Relaxed structures from a DFT study of an O vacancy near the interface of SiO2 on Si(111)

They can include metastable forms and reference structures, such as a clean host or a free molecule. Learned potentials proposed many of the starting structures, and made any amorphous part.

A periodic cell (H6O84Si182, charge +1, net moment 1 μB), relaxed in r2SCAN:
272
Lattice="11.5491 0 0 0 13.3358 0 -0.2515 0.7446 30.4363" pbc="T T T"
Si 9.504 3.6 0.534
Si 7.594 0.196 0.639
Si 9.499 10.192 0.635
Si 11.443 0.276 0.657
Si 1.936 3.451 0.739
Si 0.019 6.86 0.709
Si 3.721 6.895 0.715
Si 1.821 10.27 0.68
Si 5.575 10.355 0.695
Si 3.767 0.397 0.767
Si 5.663 3.585 0.8
Si 7.604 6.946 0.798
Si 7.629 2.449 1.404
Si 11.437 2.501 1.42
Si 9.568 5.804 1.421
Si 11.457 9.119 1.426
Si 9.539 12.438 1.403
Si 1.844 12.513 1.422
Si 1.879 5.704 1.516
Si 5.674 5.822 1.51
Si 3.724 9.137 1.473
Si 7.534 9.199 1.46
Si 5.657 12.537 1.516
Si 3.807 2.504 1.751
Si 7.628 2.465 3.785
Si 11.451 2.489 3.797
Si 9.555 5.8 3.79
Si 3.751 9.143 3.828
Si 11.45 9.133 3.789
Si 7.584 9.168 3.818
Si 1.835 12.491 3.793
Si 9.536 12.464 3.776
Si 1.852 5.766 3.862
Si 5.68 5.821 3.858
Si 5.672 12.5 3.863
Si 3.775 2.486 4.036
Si 1.808 1.359 4.648
Si 9.543 1.352 4.59
Si 7.626 4.696 4.585
Si 11.459 4.693 4.63
Si 1.827 8.018 4.594
Si 5.679 8.047 4.633
Si 9.521 8.034 4.584
Si 3.746 11.372 4.622
Si 7.613 11.382 4.615
Si 11.462 11.363 4.582
Si 5.728 1.367 4.68
Si 3.779 4.724 4.711
Si 7.626 4.704 6.947
Si 11.458 11.364 6.946
Si 1.818 1.353 7.004
Si 5.714 1.36 7.019
Si 9.54 1.357 6.956
Si 3.773 4.712 7.039
Si 11.464 4.697 6.98
Si 1.836 8.027 6.951
Si 5.688 8.042 6.985
Si 9.534 8.032 6.957
Si 3.754 11.369 6.982
Si 7.62 11.369 6.971
Si 9.539 3.585 7.745
Si 1.824 10.246 7.747
Si 7.633 0.243 7.782
Si 11.445 0.237 7.781
Si 3.766 0.257 7.783
Si 1.837 3.586 7.776
Si 5.717 3.595 7.767
Si 3.762 6.94 7.779
Si 7.613 6.924 7.766
Si 11.465 6.927 7.755
Si 5.692 10.268 7.768
Si 9.544 10.255 7.761
Si 3.768 0.257 10.149
Si 1.842 3.587 10.126
Si 5.724 3.592 10.11
Si 9.542 3.592 10.096
Si -0.069 6.927 10.114
Si 3.769 6.927 10.123
Si 7.615 6.928 10.133
Si 1.82 10.238 10.102
Si 5.696 10.264 10.126
Si 9.548 10.259 10.129
Si 7.625 13.574 10.13
Si 11.442 13.572 10.141
Si 3.794 2.508 10.892
Si 7.641 2.461 10.897
Si 11.454 2.475 10.889
Si 1.855 5.809 10.918
Si 5.686 5.803 10.917
Si 9.557 5.821 10.885
Si 11.455 9.135 10.949
Si 3.759 9.153 10.883
Si 7.627 9.159 10.921
Si 1.831 12.453 10.89
Si 5.7 12.478 10.941
Si 9.522 12.469 10.971
Si -0.09 2.476 13.234
Si 3.811 2.533 13.239
Si 7.657 2.453 13.243
Si 9.576 5.824 13.232
Si 3.755 9.148 13.222
Si 1.824 12.435 13.235
Si 1.87 5.806 13.279
Si 5.681 5.789 13.276
Si -0.105 9.124 13.326
Si 7.633 9.162 13.285
Si 5.7 12.477 13.307
Si 9.496 12.476 13.346
Si 1.882 1.363 13.853
Si 7.662 4.689 13.944
Si 5.713 1.395 14.036
Si -0.06 4.694 14.032
Si 5.691 8.039 13.957
Si 3.763 11.35 14.039
Si 9.568 1.378 14.133
Si 1.863 8.027 14.063
Si 9.508 8.006 14.139
Si 11.428 11.363 14.083
Si 3.765 4.72 14.193
Si 7.584 11.349 14.208
Si 1.922 1.336 16.136
Si 7.692 4.651 16.255
Si 5.685 8.035 16.271
Si 5.708 1.405 16.379
Si -0.027 4.707 16.378
Si 1.872 8.028 16.417
Si 3.733 11.334 16.386
Si 11.37 11.354 16.439
Si 9.594 1.398 16.527
Si 9.473 7.94 16.534
Si 3.764 4.723 16.638
Si 7.54 11.328 16.634
Si 3.794 13.576 17.047
Si 1.765 10.267 17.121
Si 0.065 13.614 17.083
Si 1.807 3.445 17.165
Si 5.8 3.637 17.167
Si 7.449 6.788 17.163
Si -0.044 6.92 17.186
Si 7.6 13.642 17.21
Si 9.617 3.671 17.256
Si 3.848 7.043 17.318
Si 5.553 10.145 17.3
Si 9.49 10.158 17.326
H 3.748 13.606 18.526
O 1.508 2.993 18.739
O 6.919 6.472 18.714
O 0.54 13.783 18.66
O 7.411 0.536 18.832
O 6.149 3.873 18.769
O 1.653 10.3 18.752
O 9.736 3.898 18.893
O 4.128 7.427 18.919
O 5.239 9.833 18.908
O 9.563 9.945 18.969
Si 0.169 6.812 19.519
Si 1.194 1.628 19.563
Si 6.566 5.176 19.655
H 1.212 5.827 19.882
Si 4.536 8.704 19.875
O 10.254 6.268 20.056
O 0.6 8.275 20.126
O 7.976 11.67 20.09
Si 9.525 4.816 20.229
Si 1.615 9.55 20.178
Si 8.029 13.278 20.191
O 2.547 1.091 20.258
Si 8.902 10.378 20.384
O 9.545 13.788 20.359
O 7.93 4.902 20.473
O 3.142 9.171 20.546
O 0.131 1.904 20.739
O 5.307 5.397 20.654
O 7.984 9.229 21.04
O 5.539 8.449 21.14
O 1.115 10.631 21.256
O 10.046 10.723 21.448
Si 10.644 0.887 21.456
O 4.783 1.365 21.528
O 10.14 4.153 21.545
O 7.223 13.784 21.462
Si 3.186 1.45 21.691
Si 6.716 9.139 22.045
Si -0.122 11.282 22.046
O -0.141 12.893 21.952
O 2.742 2.947 22.134
Si 5.195 5.523 22.265
Si 6.018 0.85 22.421
O 1.382 6.764 22.573
O 6.284 10.603 22.582
O 10.026 1.772 22.671
O 6.646 6.101 22.665
O 3.944 6.446 22.752
O 2.661 13.754 22.832
Si 10.454 3.334 22.889
H 0.584 7.147 22.943
O 5.134 4.096 23.02
O 0.451 3.418 23.246
O 5.541 12.941 23.302
O 6.544 1.967 23.445
O 7.13 8.404 23.449
Si 2.016 3.371 23.528
Si 2.557 6.322 23.603
O -0.013 10.829 23.579
Si 6.008 11.524 23.877
Si 7.048 6.887 24.003
Si 5.975 3.295 24.136
O 2.483 4.789 24.081
O 9.73 4.004 24.152
Si 2.275 0.677 24.393
O 8.447 6.321 24.625
O 0.752 13.566 24.642
O 2.364 2.265 24.656
O 7.236 4.059 24.759
O 4.792 10.995 24.795
O 7.297 11.694 24.857
H 9.846 13.083 24.905
O 2.368 7.152 24.99
Si 0.687 10.561 24.998
O 2.274 10.833 24.99
Si 8.651 4.753 25.057
O 5.829 6.609 25.055
O 0.534 8.997 25.326
O 3.302 13.21 25.347
O 4.992 2.994 25.379
Si 3.532 11.625 25.587
Si 11.117 13.061 25.627
Si 1.452 7.907 26.084
O -0.006 11.549 26.074
Si 7.519 11.839 26.455
O 9.054 4.629 26.619
Si 5.801 6.343 26.658
O 11.003 0.672 26.918
Si 5.161 3.342 26.946
O 0.351 7.053 26.941
O 8.889 11.07 26.852
O 7.501 13.395 26.9
O 5.922 4.781 27.087
O 7.048 7.245 27.131
O 2.447 8.561 27.188
O 3.775 11.437 27.182
O 4.398 6.821 27.269
O 6.376 11.049 27.27
O 5.985 2.145 27.643
O 8.558 2.303 27.74
O 3.724 3.41 27.663
O 10.95 3.187 27.812
O 10.672 9.302 27.848
Si 7.324 1.299 27.925
O 1.616 1.848 27.864
Si 9.406 3.665 27.869
Si 0.019 1.7 28.009
Si 3.713 8.043 28.049
Si 9.19 9.992 28.033
Si 4.994 10.808 28.039
O 9.461 7.018 28.113
Si 10.933 7.7 28.078
Si 8.07 7.892 28.189
O 4.794 9.222 28.202
Si 2.727 2.681 28.687
O 9.14 4.358 29.317
O 7.282 0.751 29.442
O 9.167 10.842 29.427
O 11.166 1.087 29.453
O 0.058 7.487 29.527
O 3.28 7.559 29.52
O 5.114 11.424 29.523
O 3.518 1.591 29.609
O 1.991 3.832 29.585
O 7.305 7.676 29.598
H 1.596 10.991 29.624
H 5.258 4.316 29.756

A periodic cell (H6O84Si182, charge +1, net moment 1 μB), relaxed in r2SCAN:
272
Lattice="11.5491 0 0 0 13.3358 0 -0.2515 0.7446 30.4363" pbc="T T T"
Si 1.946 3.442 0.636
Si 7.537 0.2 0.672
Si 11.315 0.209 0.691
Si 9.47 3.704 0.665
Si 11.504 6.913 0.718
Si 3.698 6.963 0.739
Si 9.49 10.202 0.684
Si 1.805 10.277 0.705
Si 5.581 10.373 0.718
Si 3.74 0.358 0.795
Si 5.601 3.601 0.759
Si 7.634 6.867 0.799
Si 11.429 2.489 1.312
Si 7.569 2.473 1.364
Si 1.841 5.711 1.424
Si 7.521 9.152 1.39
Si 1.782 12.52 1.423
Si 5.64 5.832 1.48
Si 11.442 9.144 1.479
Si 3.716 9.18 1.521
Si 9.442 12.424 1.503
Si 9.574 5.86 1.593
Si 5.624 12.533 1.584
Si 3.767 2.489 1.724
Si 11.431 2.492 3.747
Si 7.616 2.485 3.776
Si 1.835 5.77 3.804
Si 5.666 5.829 3.842
Si 7.57 9.14 3.783
Si 11.446 9.14 3.834
Si 1.805 12.493 3.802
Si 9.493 12.459 3.849
Si 9.556 5.798 3.926
Si 3.742 9.161 3.865
Si 5.654 12.499 3.916
Si 3.758 2.493 4.015
Si 1.787 1.366 4.625
Si 9.525 1.365 4.581
Si 7.592 4.699 4.606
Si 11.476 4.675 4.64
Si 1.819 8.009 4.596
Si 5.667 8.045 4.635
Si 9.506 8.053 4.619
Si 7.578 11.347 4.636
Si 11.44 11.368 4.612
Si 5.708 1.38 4.675
Si 3.755 4.73 4.681
Si 3.715 11.384 4.651
Si 1.81 1.363 6.994
Si 5.711 1.372 7.019
Si 9.538 1.369 6.955
Si 3.768 4.718 7.021
Si 7.614 4.704 6.967
Si 11.476 4.688 6.992
Si 1.836 8.018 6.958
Si 5.688 8.041 6.992
Si 9.53 8.04 6.987
Si 3.743 11.373 7.007
Si 7.609 11.352 6.992
Si 11.454 11.366 6.972
Si 9.535 3.589 7.746
Si 7.628 0.242 7.769
Si 11.44 0.244 7.779
Si 3.758 0.266 7.777
Si 1.843 3.585 7.781
Si 5.702 3.599 7.773
Si 3.761 6.935 7.781
Si 7.607 6.924 7.778
Si 11.463 6.921 7.76
Si 1.816 10.237 7.759
Si 5.678 10.262 7.782
Si 9.539 10.257 7.787
Si 3.776 0.263 10.149
Si 1.857 3.589 10.132
Si 5.729 3.595 10.117
Si 9.552 3.595 10.1
Si -0.061 6.922 10.125
Si 3.779 6.925 10.129
Si 7.623 6.925 10.146
Si 1.829 10.23 10.115
Si 5.701 10.261 10.141
Si 7.634 13.577 10.124
Si 11.452 13.576 10.141
Si 9.557 10.258 10.152
Si -0.086 2.478 10.882
Si 3.801 2.51 10.895
Si 7.648 2.463 10.893
Si 1.864 5.808 10.925
Si 5.692 5.803 10.924
Si 9.563 5.817 10.896
Si 3.767 9.146 10.895
Si 7.631 9.154 10.929
Si 1.839 12.451 10.883
Si 5.707 12.481 10.935
Si -0.086 9.127 10.961
Si 9.529 12.473 10.967
Si -0.066 2.478 13.226
Si 3.83 2.537 13.241
Si 7.678 2.457 13.245
Si 9.593 5.819 13.248
Si 3.78 9.143 13.237
Si 1.847 12.432 13.23
Si 1.893 5.808 13.29
Si 5.7 5.791 13.285
Si -0.082 9.116 13.341
Si 7.652 9.153 13.292
Si 5.722 12.482 13.307
Si 9.519 12.477 13.342
Si 1.901 1.361 13.835
Si 5.729 1.402 14.027
Si -0.038 4.691 14.032
Si 7.671 4.689 13.957
Si 5.712 8.033 13.978
Si 3.786 11.351 14.034
Si 9.593 1.379 14.12
Si 1.888 8.025 14.078
Si 9.525 8 14.149
Si -0.102 11.36 14.072
Si 3.786 4.72 14.2
Si 7.606 11.341 14.192
Si 1.96 1.337 16.116
Si 7.71 4.656 16.275
Si 5.726 8.03 16.301
Si 5.741 1.418 16.371
Si 0.014 4.696 16.38
Si 1.921 8.03 16.437
Si 3.775 11.336 16.384
Si 11.408 11.35 16.43
Si 9.642 1.397 16.514
Si 9.504 7.931 16.549
Si 7.582 11.312 16.615
Si 3.806 4.73 16.653
Si 3.829 13.579 17.031
Si 1.803 10.274 17.112
Si 0.11 13.606 17.066
Si 7.636 13.63 17.137
Si 1.856 3.438 17.153
Si 5.829 3.64 17.209
Si 9.639 3.672 17.23
Si 7.479 6.78 17.21
Si -0.004 6.913 17.172
Si 5.59 10.147 17.301
Si 9.532 10.151 17.323
Si 3.891 7.043 17.355
H 3.77 13.625 18.51
O 0.628 13.752 18.637
O 1.603 2.967 18.733
O 1.703 10.333 18.747
O 7.435 0.508 18.761
O 6.15 3.887 18.826
O 6.96 6.458 18.774
O 9.734 3.922 18.867
O 5.289 9.844 18.92
O 4.201 7.424 18.962
O 9.617 9.938 18.974
Si 1.265 1.603 19.541
Si 0.179 6.837 19.499
Si 6.603 5.168 19.725
H 1.199 5.851 19.933
Si 4.588 8.727 19.897
O 10.246 6.315 20.017
O 0.62 8.306 20.088
O 7.984 11.632 20.058
Si 8.07 13.239 20.096
Si 9.563 4.842 20.198
Si 1.654 9.563 20.158
O 9.612 13.687 20.229
O 2.587 1.058 20.299
Si 8.949 10.375 20.379
O 7.979 4.892 20.535
O 3.177 9.182 20.542
O 0.153 1.894 20.671
O 5.389 5.375 20.796
O 8.042 9.237 21.074
O 5.576 8.529 21.198
O 1.153 10.636 21.248
Si 10.66 0.858 21.343
O 7.272 13.796 21.346
O 10.291 4.182 21.463
O 10.08 10.755 21.455
O 4.828 1.44 21.568
Si 3.226 1.488 21.71
O -0.091 12.921 21.93
Si -0.074 11.31 22.025
O 2.711 2.989 22.082
Si 6.779 9.197 22.087
Si 6.15 0.951 22.35
Si 5.216 5.515 22.399
O 9.929 1.744 22.491
O 1.511 7.197 22.593
O 6.41 10.676 22.655
Si 10.416 3.271 22.773
O 3.991 6.486 22.85
O 6.642 6.072 22.886
O 2.737 13.828 22.903
H 0.719 7.593 22.961
O 6.79 2.165 23.197
O 5.068 4.128 23.233
O 0.373 3.212 23.288
O 5.761 13.099 23.351
Si 1.946 3.416 23.452
O 7.207 8.43 23.474
Si 2.546 6.459 23.595
O 0.073 10.902 23.574
O 2.208 4.921 23.877
Si 6.154 11.653 23.918
O 9.571 3.938 23.958
Si 6.051 3.223 24.147
Si 7.123 6.96 24.128
Si 2.363 0.821 24.452
O 2.447 2.425 24.637
O 8.517 6.302 24.677
H 9.939 13.148 24.74
O 0.836 13.739 24.742
O 4.896 11.175 24.807
O 7.422 11.787 24.933
O 7.185 4.058 24.954
Si 8.662 4.709 25
Si 0.804 10.679 24.98
O 2.371 11.021 24.992
O 2.432 7.133 25.074
O 5.156 2.44 25.25
O 0.71 9.117 25.335
O 6.046 6.884 25.351
O 3.382 13.373 25.433
Si 3.641 11.782 25.615
Si 11.13 13.172 25.581
O 0.053 11.662 26.046
Si 1.579 8.008 26.125
O 9.306 4.499 26.486
O 5.086 4.623 26.544
Si 7.613 12.037 26.526
Si 4.873 3.04 26.728
Si 5.714 6.077 26.716
O 10.8 0.77 26.868
O 9.07 11.498 26.947
O 7.438 13.619 26.883
O 0.444 7.244 27.012
O 2.658 8.65 27.145
O 3.898 11.533 27.197
O 3.411 2.882 27.359
O 6.521 11.201 27.356
O 7.103 5.861 27.531
O 4.624 6.879 27.554
O 5.869 2.281 27.748
O 9.456 7.063 27.7
O 10.578 9.428 27.713
Si 9.394 3.714 27.873
Si 7.193 1.413 28.008
O 8.394 2.494 27.991
Si 10.843 7.862 27.979
Si 3.859 8.165 28.109
Si 5.117 10.92 28.071
Si 10.078 10.936 28.103
Si -0.202 1.56 28.155
O 1.392 1.558 28.154
O 10.859 3.131 28.163
O 4.957 9.328 28.229
Si 8.275 6.343 28.492
Si 2.622 2.455 28.683
O 8.99 4.861 29.109
O 7.172 0.746 29.472
O 10.805 0.837 29.49
O 2.062 3.762 29.498
O 11.255 7.592 29.511
O 3.253 7.78 29.544
O 9.181 10.861 29.474
O 3.532 1.486 29.617
O 7.65 7.272 29.622
H 1.579 10.971 29.647
O 5.129 11.52 29.563
H 5.212 4.323 29.708

A periodic cell (H6O84Si182, charge +2), relaxed in r2SCAN:
272
Lattice="11.5491 0 0 0 13.3358 0 -0.2515 0.7446 30.4363" pbc="T T T"
Si 9.826 10.34 0.387
Si 7.672 0.228 0.625
Si 3.796 0.396 0.736
Si 2.047 3.499 0.719
Si 0.076 6.89 0.706
Si 3.779 6.95 0.719
Si 1.987 10.299 0.685
Si 5.742 10.372 0.68
Si 11.466 0.27 0.78
Si 5.756 3.622 0.767
Si 7.761 6.902 0.751
Si 9.638 3.638 1.153
Si 7.783 9.233 1.179
Si 5.758 5.867 1.447
Si 0.055 9.156 1.385
Si 0.064 2.49 1.525
Si 7.67 2.454 1.46
Si 1.943 5.739 1.498
Si 3.879 9.174 1.493
Si 9.577 12.448 1.453
Si 1.904 12.524 1.462
Si 5.722 12.566 1.485
Si 9.68 5.899 1.629
Si 3.903 2.511 1.706
Si 7.726 9.194 3.65
Si 5.76 5.853 3.815
Si -0.003 9.163 3.769
Si 3.852 9.168 3.838
Si 1.907 12.502 3.829
Si 5.743 12.523 3.845
Si 9.59 12.459 3.818
Si -0.007 2.498 3.913
Si 7.7 2.485 3.862
Si 1.923 5.79 3.856
Si 3.858 2.51 4.007
Si 9.645 5.828 3.973
Si 9.611 1.35 4.622
Si 7.672 4.723 4.622
Si 1.913 8.042 4.581
Si 5.809 8.084 4.562
Si 9.607 8.1 4.596
Si -0.019 11.375 4.599
Si 3.824 11.391 4.633
Si 7.663 11.366 4.588
Si 1.917 1.365 4.684
Si 5.78 1.374 4.697
Si 0.014 4.71 4.701
Si 3.856 4.747 4.684
Si 1.907 8.05 6.944
Si 5.784 8.07 6.942
Si 1.896 1.375 7.043
Si 5.775 1.378 7.041
Si 9.603 1.367 6.991
Si -0.004 4.716 7.041
Si 3.844 4.736 7.025
Si 7.678 4.726 6.983
Si 9.604 8.07 6.976
Si -0.026 11.377 6.966
Si 3.824 11.387 6.996
Si 7.674 11.366 6.96
Si 3.843 6.968 7.745
Si 7.686 0.241 7.782
Si -0.037 0.251 7.795
Si 3.832 0.266 7.811
Si 1.919 3.608 7.802
Si 5.766 3.612 7.782
Si 9.597 3.601 7.757
Si -0.014 6.957 7.764
Si 7.68 6.951 7.772
Si 1.889 10.262 7.754
Si 5.752 10.275 7.773
Si 9.6 10.283 7.78
Si 5.769 3.61 10.127
Si 9.594 3.609 10.111
Si 7.67 6.948 10.145
Si -0.012 6.952 10.128
Si 3.829 6.955 10.104
Si 1.875 10.254 10.115
Si 5.747 10.274 10.137
Si 9.597 10.277 10.15
Si 7.67 13.579 10.138
Si -0.052 0.252 10.158
Si 3.822 0.271 10.18
Si 1.906 3.612 10.151
Si -0.042 2.494 10.889
Si 3.843 2.522 10.913
Si 7.685 2.471 10.891
Si 1.916 5.84 10.923
Si 5.728 5.828 10.911
Si 9.611 5.84 10.89
Si 3.808 9.168 10.896
Si 7.672 9.173 10.936
Si 1.878 12.465 10.907
Si -0.044 9.155 10.96
Si 5.747 12.482 10.96
Si 9.569 12.485 10.979
Si -0.046 2.495 13.236
Si 7.693 2.466 13.238
Si 9.622 5.843 13.244
Si 3.794 9.168 13.245
Si 3.848 2.549 13.26
Si 1.922 5.84 13.295
Si 5.708 5.814 13.273
Si -0.066 9.141 13.34
Si 7.668 9.173 13.301
Si 1.857 12.448 13.257
Si 5.732 12.484 13.335
Si 9.533 12.488 13.355
Si 1.915 1.377 13.86
Si 7.684 4.71 13.904
Si 5.747 1.407 14.032
Si -0.008 4.713 14.028
Si 5.722 8.054 13.981
Si 9.603 1.391 14.116
Si 9.542 8.024 14.15
Si 1.897 8.06 14.093
Si -0.096 11.372 14.097
Si 3.784 11.366 14.074
Si 3.801 4.734 14.21
Si 7.62 11.354 14.221
Si 1.944 1.346 16.145
Si 7.69 4.68 16.206
Si 5.705 8.047 16.304
Si 5.739 1.417 16.373
Si 0.019 4.714 16.379
Si 3.733 11.356 16.434
Si 9.622 1.41 16.506
Si 1.898 8.074 16.46
Si 11.371 11.359 16.46
Si 9.501 7.955 16.55
Si 3.79 4.728 16.671
Si 7.564 11.322 16.652
Si 0.079 13.617 17.075
Si 3.818 13.605 17.061
Si 1.832 3.435 17.197
Si 5.834 3.642 17.168
Si 9.611 3.698 17.155
Si 7.479 6.795 17.165
Si -0.017 6.933 17.177
Si 1.751 10.309 17.206
Si 7.628 13.64 17.174
Si 3.856 7.051 17.338
Si 5.554 10.163 17.313
Si 9.501 10.156 17.384
H 3.768 13.679 18.542
O 6.989 6.452 18.729
O 0.554 13.749 18.664
O 7.438 0.52 18.802
O 1.561 2.943 18.776
O 6.232 3.854 18.769
O 9.668 3.971 18.782
O 1.554 10.4 18.845
O 4.113 7.448 18.947
O 5.217 9.864 18.927
O 9.569 9.933 19.044
Si 0.152 6.851 19.505
Si 1.203 1.579 19.579
Si 6.624 5.157 19.66
H 1.175 5.86 19.91
Si 4.488 8.745 19.876
O 10.215 6.33 20.01
Si 9.542 4.848 20.137
O 7.948 11.637 20.112
O 0.563 8.305 20.153
Si 1.554 9.59 20.24
Si 7.985 13.243 20.17
O 2.498 1.017 20.376
Si 8.879 10.361 20.445
O 9.501 13.729 20.413
O 7.969 4.894 20.534
O 5.334 5.379 20.629
O 3.095 9.221 20.554
O 0.117 1.843 20.743
O 7.937 9.245 21.134
O 5.468 8.496 21.164
O 10.361 4.101 21.293
O 1.053 10.572 21.44
O 7.083 13.737 21.381
Si 10.613 0.864 21.465
O 9.987 10.718 21.569
O 4.665 1.412 21.688
Si 3.067 1.423 21.82
Si 6.615 9.207 22.069
O 11.36 12.895 22.063
Si 5.123 5.523 22.22
Si 11.361 11.285 22.168
O 2.538 2.898 22.253
Si 6 0.902 22.42
O 10.002 1.806 22.643
O 1.264 6.679 22.587
O 6.178 10.695 22.565
Si 10.388 3.391 22.721
O 6.507 6.169 22.72
O 3.828 6.41 22.657
O 5.037 4.107 23
H 0.392 6.831 22.956
O 2.559 13.74 23.003
O 6.665 2.084 23.287
O 0.265 3.548 23.432
O 5.581 13.067 23.432
O 6.923 8.503 23.519
Si 1.843 3.393 23.633
O 9.35 4.189 23.63
Si 2.491 6.29 23.568
O -0.119 10.974 23.785
Si 5.951 11.583 23.888
Si 6.871 6.982 24.049
Si 5.927 3.282 24.056
O 2.426 4.787 24.151
Si 2.215 0.702 24.559
O 8.297 6.427 24.608
O 2.123 2.286 24.788
O 7.062 4.145 24.8
Si 8.52 4.827 24.811
O 4.696 11.085 24.792
O 2.415 7.203 24.919
O 7.26 11.649 24.86
H 9.792 13.003 24.947
O 0.746 13.436 24.951
Si 0.645 10.594 25.127
O 4.935 2.708 25.207
O 5.703 6.689 25.159
O 2.16 11.03 25.247
O 0.58 9.028 25.366
O 3.309 13.321 25.511
Si 3.538 11.73 25.706
Si 10.977 13.121 25.779
Si 1.567 7.931 26.064
O 9.266 4.526 26.21
O -0.211 11.495 26.425
Si 7.508 11.804 26.446
Si 5.652 6.104 26.674
Si 4.921 3.05 26.788
O 8.92 11.075 26.774
O 5.559 4.522 26.947
O 7.515 13.348 26.925
O 10.703 0.709 27.048
O 0.524 7.068 26.965
O 2.583 8.628 27.113
O 7.057 6.549 27.298
O 6.433 10.963 27.267
O 3.847 11.453 27.264
O 3.461 3.124 27.439
O 4.385 6.743 27.42
O 8.221 2.48 27.496
O 5.729 1.89 27.582
Si 9.168 3.764 27.621
O 9.547 7.063 27.648
O 10.817 9.311 27.72
Si 10.204 10.771 27.661
Si 7.197 1.297 27.866
O 1.325 1.844 27.947
Si 10.97 7.703 27.972
O 10.614 3.195 28.077
Si 3.752 8.054 28.082
Si 5.07 10.776 28.078
Si 11.297 1.729 28.173
Si 8.246 6.43 28.343
O 4.872 9.192 28.259
Si 2.568 2.598 28.657
O 8.614 4.864 28.712
O 9.974 11.316 29.163
O 7.372 0.886 29.414
O -0.17 7.462 29.502
O 3.19 7.672 29.536
O 5.214 11.455 29.52
O 10.989 1.037 29.581
O 3.385 1.521 29.562
O 1.999 3.843 29.551
O 7.799 7.306 29.602
H 1.763 11.047 29.624
H 5.413 4.271 29.716
